Relaxed surfaces of Be4SSe3 (P3m1)

Miller indices refer to the conventional cell with roughly a = 3.6 Å, c = 11.8 Å. A slab's termination, or an adsorbate's site, needn't be the most stable one. Unless it was free, the lattice is the bulk crystal's, which may come from another functional.

A (11-20) slab (24 Be, 6 S and 18 Se atoms), relaxed in r2SCAN:
48
Lattice="6.2183 0 0 0 11.836 0 0 0 22.8753" pbc="T T F"
Se 1.098 4.947 6.8
Se 5.128 7.974 6.777
Se 1.09 11.011 6.782
S 5.199 2.066 7.091
Be 5.496 5.932 7.319
Be 0.724 8.964 7.301
Be 5.499 0.117 7.382
Be 0.749 2.949 7.491
Be 2.037 5.72 8.645
Be 4.169 8.71 8.64
Se 4.135 4.977 8.726
Se 2.065 7.976 8.697
Se 4.127 10.963 8.724
Be 2.038 11.757 8.656
S 2.085 2.051 8.802
Be 4.163 2.713 8.778
Se 1.034 4.967 10.518
Se 5.167 7.976 10.519
Be 1.035 8.735 10.543
Se 1.03 10.976 10.513
S 5.178 2.046 10.57
Be 1.034 2.707 10.574
Be 5.169 5.737 10.554
Be 5.163 11.759 10.56
S 2.069 2.046 12.306
Be 4.143 2.707 12.301
Be 2.06 5.737 12.321
Be 4.144 8.735 12.332
Be 2.054 11.759 12.315
Se 4.143 4.967 12.358
Se 2.058 7.976 12.356
Se 4.139 10.976 12.362
S 5.194 2.051 14.073
Be 1.054 2.713 14.098
Se 1.026 4.977 14.15
Be 5.146 5.72 14.23
Se 5.174 7.976 14.178
Be 1.06 8.71 14.235
Se 1.018 10.963 14.151
Be 5.147 11.757 14.22
Be 3.858 2.949 15.384
Be 2.389 0.117 15.494
Be 2.387 5.932 15.556
Be 3.833 8.964 15.574
S 2.09 2.066 15.784
Se 4.207 4.947 16.075
Se 2.019 7.974 16.099
Se 4.199 11.011 16.094

A (10-10) slab (16 Be, 4 S and 12 Se atoms), relaxed in r2SCAN with the first 16 atoms held:
32
Lattice="3.5901 0 0 0 11.836 0 0 0 24.2638" pbc="T T F"
S 0 2.085 10.059
Be 0 5.764 10.059
Se 0 8.005 10.059
Be 0 11.807 10.059
Be 1.795 2.741 11.096
Se 1.795 4.99 11.096
Be 1.795 8.778 11.096
Se 1.795 11.017 11.096
S 1.795 2.085 13.168
Be 1.795 5.764 13.168
Se 1.795 8.005 13.168
Be 1.795 11.807 13.168
Be 0 2.741 14.205
Se 0 4.99 14.205
Be 0 8.778 14.205
Se 0 11.017 14.205
Se 1.795 8.059 6.774
S 1.795 2.133 7.043
Be 1.795 0.22 7.42
Be 1.795 6.064 7.375
Se 0 5.004 7.927
Be 0 8.679 7.889
Se 0 10.98 7.925
Be 0 2.701 7.992
S 0 2.073 16.228
Be 0 5.664 16.371
Se 0 7.994 16.356
Be 0 11.729 16.35
Be 1.795 3.018 16.754
Be 1.795 9.079 16.89
Se 1.795 4.99 17.457
Se 1.795 11.091 17.465
